Relaxed structures: P-3m1 SnS2(0001) on R-3m Sr2NI(10-11)

11 cells of SnS2(0001) on 4 of Sr2NI(10-11), with [5-4-10] along [2-31-1]; the film is strained by +2.5% and −4.7% in the plane and +1.1% along its normal. The learned potential PET-MAD placed the film on the substrate, for up to three pairs of terminations. DFT then relaxed up to 6 Å on each side of the interface, with the rest of the substrate held and the rest of the film rigid, and the same atoms of each slab alone.

The interface (24 I, 24 N, 88 S, 44 Sn and 48 Sr atoms), relaxed in r2SCAN+rVV10:
228
Lattice="6.0041 7.7979 0 -10.0068 7.7979 0 0 0 57.6" pbc="T T F"
I 0.003 1.521 6.636
I -1.998 9.319 6.636
Sr -1.918 3.883 8.047
Sr -3.92 11.68 8.047
Sr 1.929 3.887 8.059
Sr -0.072 11.685 8.059
N -3.999 5.041 9.076
N -0.005 5.08 9.112
N -6 12.839 9.076
N -2.006 12.877 9.112
Sr -2.008 6.699 9.72
Sr -4.01 14.497 9.72
Sr -5.993 6.632 9.873
Sr 2.013 6.632 9.873
I -7.982 9.332 10.44
I -4.022 9.332 10.437
I 0.023 9.332 10.44
I 3.984 9.332 10.437
Sr -3.976 4.242 11.417
Sr -0.025 4.256 11.444
Sr -5.977 12.04 11.417
Sr -2.026 12.054 11.444
N -6.006 5.767 12.334
N -2.002 5.765 12.345
N 1.999 5.767 12.334
N -4.003 13.563 12.345
Sr -8.005 7.214 13.241
Sr -4.003 7.214 13.241
Sr 0 7.214 13.241
Sr 4.003 7.214 13.241
I 0 2.101 14.007
I -6.004 9.899 14.007
I -2.001 9.899 14.007
I 2.001 9.899 14.007
Sr -6.004 4.786 14.773
Sr -2.001 4.786 14.773
Sr 2.001 4.786 14.773
Sr -4.003 12.584 14.773
N -8.005 6.257 15.721
N -4.003 6.257 15.721
N 0 6.257 15.721
N 4.003 6.257 15.721
Sr -6.004 7.728 16.669
Sr -2.001 7.728 16.669
Sr 2.001 7.728 16.669
Sr -4.003 15.526 16.669
I -2.001 2.615 17.435
I 2.001 2.615 17.435
I -4.003 10.413 17.435
I 0 10.413 17.435
Sr -4.003 5.299 18.201
Sr 0 5.299 18.201
Sr 4.003 5.299 18.201
Sr -2.001 13.097 18.201
N -6.004 6.771 19.149
N -2.001 6.771 19.149
N 2.001 6.771 19.149
N -4.003 14.568 19.149
Sr -8.005 8.242 20.097
Sr -4.003 8.242 20.097
Sr 0 8.242 20.097
Sr 4.003 8.242 20.097
I -4.003 3.128 20.863
I 0 3.129 20.863
I -6.004 10.926 20.863
I -2.001 10.926 20.863
Sr -6.004 5.813 21.63
Sr -2.001 5.813 21.63
Sr 2.001 5.813 21.63
Sr -4.003 13.611 21.63
N -8.007 7.254 22.52
N -3.999 7.255 22.54
N -0.005 7.256 22.521
N 4.001 7.26 22.538
Sr 0.007 0.981 23.489
Sr -6.009 8.764 23.497
Sr -1.999 8.79 23.523
Sr 1.988 8.779 23.506
I -2.063 3.613 24.341
I 2.069 3.621 24.313
I -4.079 11.439 24.315
I 0.057 11.427 24.357
Sr -4.004 6.314 25.004
Sr -0.001 6.276 25.039
Sr 4 6.344 25.028
Sr -8.015 6.273 25.119
N -0.009 0.084 25.793
N -2.009 7.806 25.805
N -6.006 7.898 25.807
N 2.017 7.9 25.808
Sr -8.061 9.046 26.945
Sr -3.969 8.869 27.105
Sr -0.065 8.87 27.093
Sr 4.085 8.991 27.056
I 0.04 3.988 27.446
I -2.075 11.559 27.447
S -0.994 2.349 30.119
S -4.191 3.84 30.058
S 2.213 4.578 30.076
S -1.111 6.029 30.078
S -4.388 7.424 30.071
S 1.973 8.121 30.061
S -7.687 8.832 30.109
S -1.264 9.489 30.098
S -4.601 10.905 30.068
S -1.412 13.188 30.14
S -4.749 14.504 30.061
Sn 0.066 4.315 31.52
Sn -3.567 12.825 31.549
Sn 0.199 0.747 31.644
Sn -3.2 5.726 31.556
Sn 3.159 6.424 31.57
Sn -0.144 7.844 31.639
Sn -3.42 9.267 31.598
Sn 2.943 9.97 31.622
Sn -6.676 10.713 31.6
Sn -0.282 11.43 31.559
Sn -6.506 7.154 31.668
S 1.208 2.652 33.041
S -2.025 4.055 33.027
S 1.054 6.161 33.044
S -2.397 11.141 33.015
S -5.269 5.46 33.066
S -8.631 6.888 33.1
S -2.264 7.596 33.077
S 4.086 8.266 33.092
S -5.524 9.022 33.079
S 0.842 9.741 33.067
S -5.651 12.558 33.053
S -0.849 2.316 36.112
S -4.124 3.734 36.112
S 2.244 4.443 36.112
S -1.031 5.861 36.112
S -4.306 7.279 36.112
S 2.062 7.987 36.112
S -7.581 8.696 36.112
S -1.213 9.405 36.112
S -4.488 10.823 36.112
S -1.395 12.95 36.112
S -4.67 14.368 36.112
Sn 0.308 0.656 37.593
Sn 0.126 4.201 37.593
Sn -3.149 5.618 37.593
Sn 3.219 6.327 37.593
Sn -6.424 7.036 37.593
Sn -0.056 7.745 37.593
Sn -3.331 9.163 37.593
Sn 3.037 9.872 37.593
Sn -6.606 10.581 37.593
Sn -0.238 11.29 37.593
Sn -3.512 12.707 37.593
S 1.283 2.54 39.072
S -1.992 3.958 39.072
S -5.266 5.375 39.072
S 1.101 6.084 39.072
S -8.541 6.793 39.072
S -2.174 7.502 39.072
S 4.194 8.211 39.072
S -5.448 8.92 39.072
S 0.92 9.629 39.072
S -2.355 11.047 39.072
S -5.63 12.465 39.072
S -0.849 2.316 42.105
S -4.124 3.734 42.105
S 2.244 4.443 42.105
S -1.031 5.861 42.105
S -4.306 7.279 42.105
S 2.062 7.987 42.105
S -7.581 8.696 42.105
S -1.213 9.405 42.105
S -4.488 10.823 42.105
S -1.395 12.95 42.105
S -4.67 14.368 42.105
Sn 0.308 0.656 43.586
Sn 0.126 4.201 43.586
Sn -3.149 5.618 43.586
Sn 3.219 6.327 43.586
Sn -6.424 7.036 43.586
Sn -0.056 7.745 43.586
Sn -3.331 9.163 43.586
Sn 3.037 9.872 43.586
Sn -6.606 10.581 43.586
Sn -0.238 11.29 43.586
Sn -3.512 12.707 43.586
S 1.283 2.54 45.065
S -1.992 3.958 45.065
S -5.266 5.375 45.065
S 1.101 6.084 45.065
S -8.541 6.793 45.065
S -2.174 7.502 45.065
S 4.194 8.211 45.065
S -5.448 8.92 45.065
S 0.92 9.629 45.065
S -2.355 11.047 45.065
S -5.63 12.465 45.065
S -0.775 2.215 48.086
S -4.05 3.633 48.086
S 2.318 4.342 48.086
S -0.957 5.76 48.086
S -4.232 7.178 48.086
S 2.136 7.886 48.086
S -7.507 8.595 48.086
S -1.139 9.304 48.086
S -4.414 10.722 48.086
S -1.321 12.849 48.086
S -4.596 14.267 48.086
Sn 0.383 0.551 49.565
Sn 0.201 4.095 49.565
Sn -3.074 5.513 49.565
Sn 3.294 6.222 49.565
Sn -6.349 6.931 49.565
Sn 0.019 7.64 49.565
Sn -3.256 9.058 49.565
Sn 3.112 9.767 49.565
Sn -6.531 10.475 49.565
Sn -0.163 11.184 49.565
Sn -3.438 12.602 49.565
S 1.361 2.433 51.045
S -1.914 3.851 51.045
S -5.189 5.268 51.045
S 1.179 5.977 51.045
S -8.464 6.686 51.045
S -2.096 7.395 51.045
S 4.272 8.104 51.045
S -5.371 8.813 51.045
S 0.997 9.522 51.045
S -2.278 10.94 51.045
S -5.553 12.357 51.045

The strained slab of P-3m1 SnS2(0001) alone (88 S and 44 Sn atoms), relaxed in r2SCAN+rVV10:
132
Lattice="6.0041 7.7979 0 -10.0068 7.7979 0 0 0 34.56" pbc="T T F"
S -0.952 2.444 6.826
S -4.227 3.862 6.826
S 2.141 4.571 6.826
S -1.134 5.989 6.826
S -4.409 7.407 6.826
S 1.959 8.116 6.826
S -7.684 8.824 6.826
S -1.316 9.533 6.826
S -4.591 10.951 6.826
S -1.498 13.078 6.826
S -4.773 14.496 6.826
Sn 0.207 0.782 8.305
Sn 0.025 4.327 8.305
Sn -3.25 5.745 8.305
Sn 3.118 6.454 8.305
Sn -6.525 7.162 8.305
Sn -0.157 7.871 8.305
Sn -3.432 9.289 8.305
Sn 2.936 9.998 8.305
Sn -6.707 10.707 8.305
Sn -0.339 11.416 8.305
Sn -3.614 12.834 8.305
S 1.183 2.663 9.785
S -2.091 4.081 9.785
S -5.367 5.498 9.785
S 1.002 6.207 9.785
S -8.641 6.916 9.785
S -2.273 7.625 9.785
S 4.094 8.334 9.785
S -5.548 9.043 9.785
S 0.819 9.752 9.785
S -2.455 11.17 9.785
S -5.73 12.587 9.785
S -0.871 2.332 12.802
S -4.146 3.749 12.802
S 2.222 4.458 12.802
S -1.053 5.876 12.802
S -4.328 7.294 12.802
S 2.04 8.003 12.802
S -7.603 8.712 12.802
S -1.235 9.421 12.802
S -4.51 10.838 12.802
S -1.417 12.965 12.802
S -4.692 14.383 12.802
Sn 0.286 0.671 14.283
Sn 0.104 4.216 14.283
Sn -3.171 5.634 14.283
Sn 3.197 6.343 14.283
Sn -6.446 7.052 14.283
Sn -0.078 7.76 14.283
Sn -3.353 9.178 14.283
Sn 3.015 9.887 14.283
Sn -6.628 10.596 14.283
Sn -0.26 11.305 14.283
Sn -3.535 12.723 14.283
S 1.261 2.555 15.761
S -2.014 3.973 15.761
S -5.289 5.391 15.761
S 1.079 6.1 15.761
S -8.564 6.809 15.761
S -2.196 7.518 15.761
S 4.172 8.227 15.761
S -5.471 8.935 15.761
S 0.897 9.644 15.761
S -2.378 11.062 15.761
S -5.653 12.48 15.761
S -0.871 2.332 18.794
S -4.146 3.749 18.794
S 2.222 4.458 18.794
S -1.053 5.876 18.794
S -4.328 7.294 18.794
S 2.04 8.003 18.794
S -7.603 8.712 18.794
S -1.235 9.421 18.794
S -4.51 10.838 18.794
S -1.417 12.965 18.794
S -4.692 14.383 18.794
Sn 0.286 0.671 20.275
Sn 0.104 4.216 20.275
Sn -3.171 5.634 20.275
Sn 3.197 6.343 20.275
Sn -6.446 7.052 20.275
Sn -0.078 7.76 20.275
Sn -3.353 9.178 20.275
Sn 3.015 9.887 20.275
Sn -6.628 10.596 20.275
Sn -0.26 11.305 20.275
Sn -3.535 12.723 20.275
S 1.261 2.555 21.754
S -2.014 3.973 21.754
S -5.289 5.391 21.754
S 1.079 6.1 21.754
S -8.564 6.809 21.754
S -2.196 7.518 21.754
S 4.172 8.227 21.754
S -5.471 8.935 21.754
S 0.897 9.644 21.754
S -2.378 11.062 21.754
S -5.653 12.48 21.754
S -0.797 2.231 24.776
S -4.072 3.648 24.776
S 2.296 4.357 24.776
S -0.979 5.775 24.776
S -4.254 7.193 24.776
S 2.114 7.902 24.776
S -7.529 8.611 24.776
S -1.161 9.32 24.776
S -4.436 10.737 24.776
S -1.343 12.864 24.776
S -4.618 14.282 24.776
Sn 0.361 0.566 26.255
Sn 0.179 4.111 26.255
Sn -3.096 5.529 26.255
Sn 3.272 6.237 26.255
Sn -6.371 6.946 26.255
Sn -0.003 7.655 26.255
Sn -3.278 9.073 26.255
Sn 3.09 9.782 26.255
Sn -6.553 10.491 26.255
Sn -0.185 11.2 26.255
Sn -3.46 12.618 26.255
S 1.339 2.448 27.734
S -1.936 3.866 27.734
S -5.211 5.284 27.734
S 1.157 5.993 27.734
S -8.486 6.702 27.734
S -2.118 7.411 27.734
S 4.25 8.119 27.734
S -5.393 8.828 27.734
S 0.975 9.537 27.734
S -2.3 10.955 27.734
S -5.575 12.373 27.734
